Relaxed structures from a DFT study of Mo on Ni's site at the 1/2⟨110⟩ edge dislocation in Ni (Fm-3m)

They can include metastable forms and reference structures, such as a clean host or a free molecule. Learned potentials proposed many of the starting structures, and made any amorphous part.

The defect in the dipole's cell (MoNi743, net moment 474.5 μB), relaxed in RPBE with the first 502 atoms held:
744
Lattice="39.1815 0 0 0.065 24.6281 2.177 0 0 8.7077" pbc="T T T"
Ni 13.014 1.258 0.639
Ni 28.683 6.847 0.636
Ni 23.668 6.92 0.636
Ni 26.174 6.865 0.636
Ni 31.193 6.863 0.636
Ni 33.701 6.915 0.635
Ni 21.172 7.009 0.636
Ni 36.202 7.001 0.634
Ni 18.698 7.128 0.649
Ni 38.684 7.111 0.64
Ni 26.06 0.731 0.725
Ni 28.665 0.705 0.728
Ni 31.269 0.728 0.726
Ni 23.46 0.802 0.715
Ni 33.866 0.796 0.716
Ni 20.858 0.911 0.698
Ni 36.464 0.9 0.699
Ni 18.248 1.038 0.679
Ni 39.068 1.021 0.682
Ni 15.633 1.165 0.658
Ni 1.95 7.242 0.672
Ni 16.267 7.271 0.694
Ni 4.35 7.377 0.751
Ni 13.881 7.39 0.792
Ni 6.726 7.414 0.866
Ni 9.112 7.386 0.933
Ni 11.504 7.396 0.901
Ni 17.029 3.124 1.344
Ni 3.725 3.226 1.322
Ni 14.4 3.247 1.309
Ni 6.372 3.305 1.284
Ni 9.052 3.316 1.261
Ni 11.738 3.307 1.273
Ni 25.069 15.135 1.347
Ni 24.807 2.797 1.403
Ni 27.382 2.752 1.409
Ni 29.956 2.751 1.409
Ni 32.53 2.794 1.404
Ni 22.227 2.881 1.39
Ni 35.106 2.874 1.392
Ni 19.637 2.994 1.37
Ni 37.691 2.981 1.375
Ni 1.107 3.103 1.352
Ni 24.971 8.947 1.364
Ni 27.45 8.913 1.356
Ni 29.931 8.911 1.356
Ni 32.411 8.943 1.363
Ni 22.498 9.021 1.375
Ni 34.887 9.013 1.372
Ni 20.04 9.131 1.393
Ni 37.35 9.117 1.386
Ni 0.614 9.246 1.412
Ni 17.6 9.268 1.424
Ni 32.336 15.127 1.351
Ni 22.64 15.215 1.405
Ni 34.765 15.207 1.408
Ni 20.211 15.354 1.45
Ni 15.171 9.404 1.471
Ni 12.743 9.474 1.529
Ni 17.768 15.489 1.479
Ni 7.706 5.32 1.839
Ni 10.4 5.315 1.826
Ni 4.979 5.29 1.928
Ni 13.115 5.297 1.888
Ni 28.704 17.22 1.934
Ni 18.449 5.08 2.047
Ni 2.304 5.186 2.016
Ni 15.824 5.208 1.991
Ni 26.314 17.205 1.98
Ni 31.092 17.194 1.988
Ni 26.131 4.813 2.101
Ni 28.675 4.793 2.104
Ni 31.219 4.811 2.102
Ni 23.583 4.872 2.093
Ni 33.765 4.868 2.095
Ni 21.026 4.964 2.076
Ni 36.318 4.956 2.081
Ni 38.884 5.065 2.058
Ni 23.775 11.042 2.103
Ni 26.235 10.99 2.083
Ni 28.695 10.974 2.074
Ni 31.156 10.986 2.083
Ni 33.618 11.035 2.101
Ni 21.322 11.14 2.126
Ni 36.073 11.129 2.122
Ni 23.938 17.223 2.092
Ni 33.468 17.216 2.102
Ni 18.88 11.273 2.152
Ni 16.441 11.41 2.183
Ni 21.547 17.353 2.184
Ni 19.109 17.493 2.223
Ni 27.405 23.308 2.239
Ni 30.05 23.306 2.238
Ni 24.772 23.355 2.228
Ni 32.679 23.351 2.227
Ni 35.293 23.446 2.207
Ni 22.154 23.455 2.208
Ni 19.539 23.582 2.188
Ni 16.931 23.709 2.169
Ni 16.941 1.103 2.846
Ni 14.324 1.217 2.825
Ni 29.938 6.85 2.813
Ni 24.92 6.888 2.813
Ni 27.428 6.852 2.813
Ni 32.447 6.885 2.813
Ni 22.418 6.961 2.812
Ni 34.953 6.954 2.812
Ni 19.931 7.065 2.817
Ni 37.446 7.053 2.812
Ni 0.732 7.174 2.829
Ni 17.476 7.196 2.843
Ni 27.479 13.049 2.788
Ni 29.92 13.046 2.789
Ni 25.035 13.074 2.814
Ni 32.365 13.067 2.815
Ni 34.812 13.142 2.85
Ni 22.589 13.151 2.85
Ni 27.362 0.712 2.904
Ni 29.968 0.711 2.905
Ni 24.76 0.761 2.898
Ni 32.568 0.757 2.899
Ni 35.164 0.845 2.885
Ni 22.16 0.853 2.884
Ni 19.554 0.973 2.865
Ni 37.765 0.959 2.868
Ni 3.156 7.313 2.882
Ni 15.07 7.342 2.914
Ni 20.15 13.279 2.883
Ni 17.709 13.417 2.911
Ni 5.539 7.412 2.986
Ni 12.693 7.405 3.028
Ni 20.642 19.477 3.014
Ni 18.051 19.599 2.978
Ni 7.917 7.398 3.088
Ni 10.31 7.385 3.107
Ni 34.149 19.347 3.078
Ni 23.295 19.355 3.089
Ni 26.022 19.294 3.191
Ni 28.723 19.287 3.222
Ni 31.426 19.287 3.182
Ni 7.709 3.316 3.446
Ni 10.396 3.313 3.439
Ni 38.988 3.041 3.541
Ni 18.335 3.058 3.535
Ni 2.413 3.166 3.515
Ni 15.718 3.189 3.505
Ni 5.044 3.275 3.48
Ni 13.074 3.287 3.467
Ni 26.21 8.926 3.536
Ni 28.69 8.908 3.532
Ni 31.171 8.923 3.536
Ni 23.733 8.979 3.546
Ni 33.65 8.973 3.544
Ni 26.282 15.124 3.499
Ni 28.702 15.123 3.478
Ni 31.123 15.117 3.502
Ni 28.669 2.746 3.586
Ni 23.518 2.835 3.574
Ni 26.095 2.769 3.584
Ni 31.243 2.767 3.585
Ni 33.817 2.83 3.576
Ni 20.934 2.935 3.558
Ni 36.397 2.925 3.561
Ni 21.267 9.072 3.56
Ni 36.121 9.061 3.555
Ni 18.818 9.197 3.583
Ni 38.576 9.179 3.574
Ni 16.385 9.34 3.623
Ni 23.854 15.164 3.553
Ni 33.551 15.156 3.557
Ni 21.427 15.282 3.606
Ni 35.98 15.273 3.609
Ni 18.992 15.424 3.644
Ni 13.957 9.45 3.677
Ni 16.54 15.546 3.665
Ni 32.739 21.32 3.747
Ni 22.068 21.431 3.714
Ni 35.373 21.423 3.711
Ni 19.453 21.563 3.685
Ni 16.857 21.684 3.663
Ni 24.708 21.325 3.751
Ni 27.382 21.292 3.781
Ni 30.07 21.288 3.779
Ni 9.055 5.318 4.001
Ni 11.751 5.312 4.023
Ni 6.346 5.315 4.052
Ni 14.48 5.262 4.12
Ni 27.507 17.217 4.121
Ni 29.9 17.211 4.126
Ni 19.742 5.019 4.241
Ni 37.598 5.008 4.248
Ni 0.997 5.125 4.218
Ni 17.145 5.144 4.201
Ni 3.63 5.245 4.156
Ni 25.125 17.199 4.21
Ni 32.28 17.189 4.22
Ni 24.858 4.838 4.275
Ni 27.404 4.798 4.28
Ni 29.947 4.797 4.28
Ni 32.491 4.835 4.277
Ni 22.306 4.915 4.263
Ni 35.04 4.909 4.266
Ni 25.005 11.011 4.269
Ni 27.465 10.979 4.253
Ni 29.926 10.977 4.254
Ni 32.387 11.005 4.269
Ni 22.548 11.086 4.291
Ni 34.847 11.077 4.288
Ni 20.1 11.204 4.315
Ni 37.297 11.19 4.31
Ni 17.661 11.343 4.344
Ni 22.747 17.28 4.322
Ni 34.66 17.274 4.329
Ni 15.63 23.765 4.337
Ni 15.22 11.467 4.377
Ni 20.335 17.426 4.386
Ni 17.874 17.554 4.407
Ni 26.086 23.325 4.412
Ni 28.728 23.302 4.417
Ni 31.367 23.322 4.411
Ni 23.463 23.399 4.395
Ni 33.986 23.393 4.394
Ni 20.846 23.517 4.375
Ni 36.598 23.506 4.375
Ni 18.234 23.647 4.355
Ni 18.248 1.038 5.032
Ni 39.068 1.021 5.036
Ni 15.633 1.165 5.012
Ni 13.014 1.258 4.993
Ni 28.683 6.847 4.99
Ni 23.668 6.92 4.989
Ni 26.174 6.865 4.99
Ni 31.193 6.863 4.99
Ni 33.701 6.915 4.989
Ni 21.172 7.009 4.99
Ni 36.202 7.001 4.988
Ni 18.698 7.128 5.003
Ni 38.684 7.111 4.994
Ni 1.95 7.242 5.026
Ni 16.267 7.271 5.048
Ni 28.699 13.046 4.962
Ni 23.811 13.104 5.009
Ni 26.257 13.056 4.975
Ni 31.142 13.051 4.976
Ni 33.589 13.097 5.01
Ni 21.369 13.211 5.044
Ni 36.033 13.2 5.043
Ni 26.06 0.731 5.079
Ni 28.665 0.706 5.082
Ni 31.269 0.728 5.08
Ni 23.46 0.802 5.069
Ni 33.866 0.796 5.069
Ni 20.858 0.911 5.052
Ni 36.464 0.9 5.053
Ni 4.35 7.376 5.105
Ni 13.881 7.39 5.146
Ni 18.93 13.349 5.075
Ni 16.486 13.479 5.1
Ni 16.768 19.653 5.144
Ni 6.726 7.414 5.22
Ni 21.957 19.413 5.221
Ni 35.48 19.403 5.214
Ni 19.341 19.54 5.171
Ni 9.112 7.386 5.287
Ni 11.504 7.395 5.255
Ni 24.656 19.314 5.321
Ni 32.793 19.306 5.309
Ni 27.377 19.29 5.393
Ni 30.069 19.285 5.389
Ni 6.372 3.305 5.638
Ni 9.051 3.316 5.615
Ni 11.738 3.307 5.626
Ni 22.227 2.881 5.744
Ni 35.106 2.874 5.746
Ni 19.637 2.994 5.724
Ni 37.691 2.981 5.728
Ni 1.107 3.103 5.706
Ni 17.029 3.124 5.698
Ni 3.725 3.226 5.675
Ni 14.4 3.247 5.663
Ni 24.971 8.947 5.717
Ni 27.45 8.913 5.71
Ni 29.931 8.911 5.71
Ni 32.411 8.943 5.716
Ni 22.498 9.021 5.729
Ni 34.887 9.013 5.726
Ni 20.04 9.131 5.746
Ni 37.35 9.117 5.739
Ni 25.069 15.135 5.701
Ni 27.492 15.124 5.66
Ni 29.911 15.119 5.662
Ni 32.336 15.127 5.705
Ni 24.807 2.797 5.757
Ni 27.382 2.752 5.762
Ni 29.956 2.751 5.763
Ni 32.53 2.794 5.758
Ni 0.614 9.246 5.765
Ni 17.6 9.268 5.778
Ni 15.171 9.404 5.825
Ni 22.64 15.215 5.758
Ni 34.765 15.207 5.761
Ni 20.211 15.354 5.804
Ni 17.768 15.489 5.833
Ni 18.153 21.625 5.85
Ni 12.743 9.474 5.883
Ni 26.041 21.301 5.946
Ni 31.409 21.295 5.943
Ni 23.384 21.371 5.908
Ni 34.06 21.365 5.905
Ni 20.758 21.497 5.875
Ni 28.726 21.289 5.962
Ni 7.706 5.32 6.193
Ni 10.4 5.315 6.18
Ni 13.115 5.297 6.241
Ni 15.824 5.208 6.345
Ni 4.98 5.29 6.282
Ni 26.314 17.205 6.333
Ni 28.704 17.22 6.288
Ni 31.092 17.194 6.342
Ni 23.583 4.872 6.447
Ni 33.765 4.868 6.449
Ni 21.026 4.964 6.43
Ni 36.318 4.956 6.435
Ni 18.449 5.08 6.401
Ni 38.884 5.065 6.412
Ni 2.304 5.186 6.37
Ni 26.235 10.99 6.437
Ni 28.695 10.974 6.428
Ni 31.156 10.986 6.437
Ni 23.938 17.223 6.446
Ni 26.131 4.813 6.455
Ni 28.675 4.793 6.458
Ni 31.219 4.811 6.456
Ni 23.775 11.042 6.457
Ni 33.618 11.035 6.455
Ni 21.322 11.14 6.479
Ni 36.073 11.129 6.476
Ni 18.88 11.273 6.506
Ni 16.441 11.41 6.537
Ni 33.468 17.216 6.456
Ni 21.547 17.353 6.537
Ni 19.539 23.582 6.542
Ni 16.931 23.709 6.523
Ni 19.109 17.493 6.577
Ni 27.405 23.308 6.593
Ni 30.05 23.306 6.592
Ni 24.772 23.355 6.582
Ni 32.679 23.351 6.581
Ni 35.293 23.446 6.561
Ni 22.154 23.455 6.562
Ni 27.479 13.049 7.142
Ni 29.92 13.046 7.142
Ni 35.164 0.845 7.239
Ni 22.16 0.853 7.238
Ni 19.554 0.973 7.219
Ni 37.765 0.959 7.222
Ni 16.941 1.103 7.2
Ni 14.324 1.217 7.179
Ni 29.938 6.85 7.167
Ni 24.92 6.888 7.167
Ni 27.428 6.852 7.167
Ni 32.447 6.885 7.167
Ni 22.418 6.961 7.166
Ni 34.953 6.954 7.166
Ni 19.931 7.065 7.171
Ni 37.446 7.053 7.167
Ni 0.732 7.174 7.183
Ni 17.476 7.196 7.197
Ni 3.156 7.313 7.236
Ni 25.035 13.074 7.168
Ni 32.365 13.067 7.169
Ni 34.812 13.142 7.204
Ni 22.589 13.151 7.204
Ni 20.15 13.279 7.237
Ni 27.362 0.712 7.258
Ni 29.968 0.711 7.259
Ni 24.76 0.761 7.252
Ni 32.568 0.757 7.253
Ni 15.07 7.342 7.268
Ni 5.539 7.412 7.34
Ni 17.709 13.417 7.265
Ni 18.051 19.599 7.332
Ni 7.917 7.398 7.442
Ni 12.694 7.405 7.382
Ni 34.149 19.347 7.432
Ni 23.294 19.354 7.442
Ni 20.642 19.477 7.368
Ni 10.31 7.385 7.461
Ni 26.022 19.294 7.545
Ni 31.426 19.287 7.536
Ni 28.723 19.288 7.576
Ni 5.044 3.275 7.834
Ni 7.709 3.316 7.8
Ni 10.396 3.314 7.793
Ni 13.074 3.287 7.821
Ni 28.702 15.123 7.833
Ni 28.669 2.746 7.94
Ni 23.518 2.835 7.928
Ni 26.095 2.769 7.938
Ni 31.243 2.767 7.939
Ni 33.817 2.83 7.93
Ni 20.934 2.935 7.912
Ni 36.397 2.925 7.915
Ni 38.988 3.041 7.895
Ni 18.335 3.058 7.889
Ni 2.413 3.167 7.869
Ni 15.718 3.19 7.859
Ni 26.21 8.926 7.89
Ni 28.69 8.908 7.886
Ni 31.171 8.923 7.89
Ni 23.733 8.979 7.9
Ni 33.65 8.973 7.898
Ni 21.267 9.072 7.914
Ni 36.121 9.061 7.909
Ni 18.818 9.197 7.937
Ni 38.576 9.179 7.928
Ni 26.282 15.124 7.853
Ni 31.123 15.117 7.856
Ni 23.854 15.164 7.907
Ni 33.551 15.156 7.911
Ni 16.385 9.34 7.977
Ni 13.957 9.45 8.031
Ni 21.427 15.282 7.961
Ni 35.98 15.273 7.963
Ni 18.992 15.424 7.998
Ni 16.54 15.546 8.019
Ni 19.453 21.563 8.038
Ni 16.857 21.684 8.016
Ni 24.707 21.325 8.105
Ni 27.382 21.292 8.135
Ni 30.069 21.288 8.133
Ni 32.739 21.32 8.101
Ni 22.068 21.431 8.067
Ni 35.373 21.423 8.065
Ni 6.346 5.315 8.406
Ni 9.054 5.318 8.355
Ni 11.751 5.312 8.377
Ni 3.63 5.245 8.51
Ni 14.48 5.262 8.474
Ni 27.507 17.217 8.475
Ni 29.901 17.211 8.48
Ni 24.858 4.838 8.629
Ni 27.404 4.798 8.634
Ni 29.947 4.797 8.635
Ni 32.491 4.835 8.631
Ni 22.306 4.915 8.617
Ni 35.04 4.909 8.62
Ni 19.742 5.019 8.595
Ni 37.598 5.008 8.602
Ni 0.997 5.125 8.572
Ni 17.145 5.144 8.556
Ni 25.005 11.011 8.623
Ni 27.465 10.979 8.608
Ni 29.926 10.976 8.608
Ni 32.387 11.005 8.623
Ni 22.548 11.086 8.645
Ni 34.847 11.077 8.642
Ni 25.125 17.2 8.564
Ni 32.28 17.189 8.575
Ni 20.1 11.204 8.669
Ni 37.297 11.19 8.664
Ni 17.661 11.343 8.698
Ni 15.22 11.467 8.731
Ni 22.747 17.28 8.676
Ni 34.66 17.274 8.683
Ni 20.335 17.426 8.74
Ni 23.463 23.399 8.749
Ni 33.986 23.393 8.749
Ni 20.846 23.517 8.729
Ni 36.598 23.506 8.729
Ni 18.234 23.647 8.709
Ni 15.63 23.765 8.691
Ni 17.874 17.554 8.761
Ni 26.086 23.325 8.766
Ni 28.728 23.303 8.771
Ni 31.367 23.322 8.765
Ni 28.699 13.046 9.315
Ni 26.258 13.056 9.329
Ni 31.142 13.051 9.331
Ni 23.811 13.104 9.363
Ni 33.589 13.097 9.364
Ni 21.369 13.211 9.398
Ni 36.033 13.2 9.397
Ni 18.93 13.349 9.429
Ni 16.486 13.479 9.454
Ni 19.341 19.54 9.525
Ni 16.768 19.653 9.498
Ni 21.957 19.413 9.576
Ni 35.48 19.403 9.569
Ni 24.656 19.314 9.675
Ni 27.377 19.289 9.747
Ni 30.069 19.285 9.744
Ni 32.793 19.306 9.663
Ni 27.492 15.124 10.014
Ni 29.911 15.119 10.016
Ni 20.758 21.497 10.229
Ni 18.153 21.625 10.204
Ni 26.041 21.301 10.3
Ni 28.726 21.289 10.316
Ni 31.409 21.295 10.297
Ni 23.384 21.371 10.262
Ni 34.06 21.365 10.259
Ni 5.108 1.247 0.642
Ni 7.735 1.298 0.629
Ni 10.38 1.301 0.628
Ni 2.494 1.146 0.662
Ni 3.046 9.379 1.455
Ni 5.475 9.47 1.512
Ni 37.193 15.341 1.451
Ni 0.453 15.471 1.479
Ni 2.911 15.575 1.495
Ni 5.384 15.638 1.503
Ni 15.31 15.594 1.494
Ni 7.885 15.674 1.51
Ni 10.363 15.689 1.513
Ni 12.839 15.662 1.505
Ni 7.901 9.484 1.559
Ni 10.321 9.478 1.566
Ni 38.518 11.255 2.146
Ni 6.521 23.876 2.14
Ni 9.125 23.903 2.138
Ni 11.73 23.881 2.142
Ni 1.776 11.388 2.175
Ni 4.219 11.493 2.21
Ni 6.668 11.545 2.245
Ni 13.998 11.509 2.218
Ni 35.86 17.344 2.189
Ni 38.293 17.478 2.226
Ni 1.576 17.59 2.234
Ni 16.634 17.608 2.233
Ni 4.078 17.68 2.234
Mo 6.609 17.739 2.234
Ni 11.653 17.743 2.233
Ni 14.145 17.693 2.233
Ni 9.14 17.759 2.233
Ni 37.902 23.568 2.189
Ni 1.324 23.691 2.171
Ni 3.921 23.801 2.152
Ni 14.33 23.814 2.152
Ni 11.552 11.55 2.251
Ni 9.112 11.555 2.263
Ni 1.188 1.084 2.85
Ni 3.801 1.201 2.83
Ni 6.419 1.279 2.811
Ni 9.056 1.304 2.805
Ni 11.7 1.286 2.81
Ni 37.252 13.265 2.881
Ni 0.511 13.398 2.909
Ni 2.961 13.514 2.932
Ni 15.261 13.53 2.934
Ni 5.293 19.781 2.95
Ni 7.861 19.824 2.945
Ni 10.402 19.813 2.943
Ni 12.944 19.775 2.948
Ni 5.419 13.585 2.955
Ni 7.882 13.618 2.972
Ni 10.342 13.627 2.971
Ni 12.803 13.599 2.956
Ni 36.788 19.465 3.011
Ni 0.189 19.583 2.978
Ni 2.746 19.688 2.958
Ni 15.492 19.702 2.959
Ni 1.831 9.314 3.608
Ni 38.414 15.409 3.644
Ni 6.55 21.843 3.635
Ni 11.702 21.843 3.639
Ni 14.276 21.781 3.647
Ni 9.14 21.88 3.64
Ni 4.26 9.436 3.659
Ni 6.689 9.485 3.716
Ni 9.111 9.481 3.745
Ni 11.531 9.48 3.729
Ni 1.683 15.53 3.665
Ni 4.15 15.619 3.681
Ni 14.074 15.634 3.677
Ni 6.634 15.661 3.701
Ni 9.12 15.693 3.695
Ni 11.598 15.683 3.686
Ni 37.981 21.549 3.685
Ni 1.39 21.668 3.664
Ni 3.958 21.785 3.652
Ni 0.557 11.322 4.337
Ni 2.617 23.754 4.341
Ni 5.22 23.844 4.321
Ni 7.822 23.896 4.314
Ni 10.434 23.903 4.319
Ni 13.032 23.854 4.323
Ni 2.997 11.448 4.369
Ni 5.443 11.528 4.406
Ni 12.775 11.536 4.413
Ni 7.89 11.554 4.435
Ni 10.331 11.556 4.438
Ni 37.073 17.414 4.39
Ni 0.351 17.538 4.409
Ni 2.837 17.641 4.409
Ni 5.342 17.714 4.425
Ni 12.888 17.723 4.41
Ni 15.388 17.654 4.411
Ni 7.875 17.753 4.425
Ni 10.386 17.757 4.408
Ni 39.202 23.631 4.357
Ni 2.494 1.144 5.016
Ni 5.108 1.246 4.996
Ni 7.735 1.298 4.983
Ni 10.379 1.299 4.982
Ni 38.472 13.333 5.072
Ni 1.735 13.461 5.097
Ni 4.19 13.559 5.121
Ni 11.573 13.617 5.141
Ni 14.032 13.571 5.122
Ni 1.471 19.637 5.144
Ni 4.022 19.731 5.129
Ni 14.216 19.742 5.129
Ni 6.578 19.794 5.12
Ni 9.131 19.816 5.119
Ni 11.671 19.798 5.122
Ni 6.651 13.595 5.154
Ni 9.111 13.63 5.151
Ni 38.086 19.526 5.169
Ni 3.046 9.381 5.808
Ni 37.194 15.341 5.806
Ni 0.455 15.472 5.833
Ni 2.916 15.58 5.849
Ni 15.309 15.595 5.849
Ni 2.681 21.721 5.833
Ni 15.565 21.736 5.831
Ni 5.261 21.805 5.812
Ni 12.988 21.817 5.819
Ni 7.839 21.853 5.806
Ni 10.415 21.858 5.815
Ni 5.475 9.47 5.865
Ni 7.902 9.484 5.913
Ni 10.321 9.48 5.919
Ni 5.391 15.652 5.868
Ni 7.876 15.689 5.875
Ni 10.358 15.694 5.867
Ni 12.837 15.663 5.859
Ni 36.679 21.485 5.874
Ni 0.097 21.61 5.851
Ni 38.517 11.254 6.499
Ni 1.775 11.387 6.528
Ni 35.86 17.345 6.543
Ni 37.901 23.569 6.543
Ni 1.322 23.691 6.526
Ni 3.923 23.798 6.506
Ni 14.331 23.814 6.507
Ni 6.521 23.877 6.489
Ni 9.124 23.9 6.492
Ni 11.731 23.881 6.498
Ni 4.219 11.496 6.564
Ni 6.668 11.543 6.603
Ni 11.553 11.55 6.604
Ni 13.998 11.509 6.572
Ni 9.111 11.558 6.617
Ni 38.299 17.478 6.58
Ni 1.594 17.591 6.588
Ni 16.634 17.608 6.587
Ni 4.076 17.679 6.588
Ni 6.608 17.737 6.587
Ni 11.635 17.743 6.587
Ni 14.138 17.693 6.587
Ni 9.143 17.758 6.587
Ni 1.19 1.083 7.203
Ni 3.8 1.2 7.183
Ni 6.419 1.279 7.165
Ni 9.056 1.304 7.158
Ni 11.7 1.285 7.163
Ni 37.252 13.265 7.235
Ni 0.51 13.398 7.262
Ni 2.959 13.513 7.285
Ni 15.261 13.53 7.288
Ni 5.418 13.59 7.311
Ni 7.883 13.623 7.328
Ni 10.344 13.625 7.324
Ni 12.804 13.599 7.309
Ni 0.192 19.583 7.332
Ni 2.751 19.685 7.313
Ni 15.49 19.701 7.312
Ni 5.302 19.764 7.292
Ni 7.852 19.807 7.287
Ni 10.397 19.809 7.297
Ni 12.941 19.774 7.302
Ni 36.79 19.465 7.364
Ni 1.831 9.314 7.962
Ni 4.26 9.435 8.012
Ni 38.413 15.408 7.998
Ni 1.682 15.528 8.019
Ni 4.148 15.618 8.032
Ni 14.075 15.633 8.031
Ni 6.633 15.672 8.041
Ni 9.122 15.692 8.045
Ni 11.6 15.681 8.04
Ni 37.982 21.549 8.038
Ni 1.392 21.666 8.018
Ni 3.976 21.765 7.999
Ni 11.699 21.841 7.993
Ni 14.275 21.78 8.001
Ni 6.55 21.85 7.974
Ni 9.123 21.86 7.987
Ni 6.689 9.484 8.07
Ni 9.111 9.479 8.098
Ni 11.531 9.479 8.083
Ni 0.555 11.321 8.69
Ni 2.994 11.442 8.721
Ni 37.074 17.414 8.742
Ni 5.343 17.712 8.749
Ni 7.875 17.751 8.749
Ni 39.204 23.63 8.711
Ni 2.624 23.747 8.692
Ni 5.221 23.842 8.675
Ni 7.822 23.894 8.668
Ni 10.427 23.896 8.67
Ni 13.031 23.853 8.677
Ni 5.443 11.526 8.76
Ni 10.335 11.549 8.789
Ni 12.776 11.535 8.767
Ni 7.891 11.552 8.789
Ni 0.351 17.537 8.763
Ni 2.837 17.637 8.768
Ni 12.888 17.722 8.764
Ni 15.388 17.654 8.763
Ni 10.386 17.753 8.767
Ni 38.471 13.332 9.426
Ni 1.732 13.458 9.451
Ni 4.179 13.54 9.469
Ni 6.651 13.605 9.495
Ni 9.122 13.609 9.499
Ni 11.575 13.615 9.495
Ni 14.033 13.57 9.476
Ni 38.086 19.525 9.522
Ni 1.473 19.636 9.498
Ni 4.025 19.731 9.478
Ni 14.215 19.742 9.483
Ni 6.578 19.805 9.461
Ni 9.128 19.816 9.469
Ni 11.67 19.796 9.476
Ni 36.68 21.486 10.227
Ni 0.098 21.609 10.204
Ni 2.685 21.719 10.185
Ni 15.565 21.736 10.185
Ni 5.261 21.812 10.169
Ni 12.987 21.816 10.173
Ni 7.838 21.86 10.164
Ni 10.411 21.857 10.167
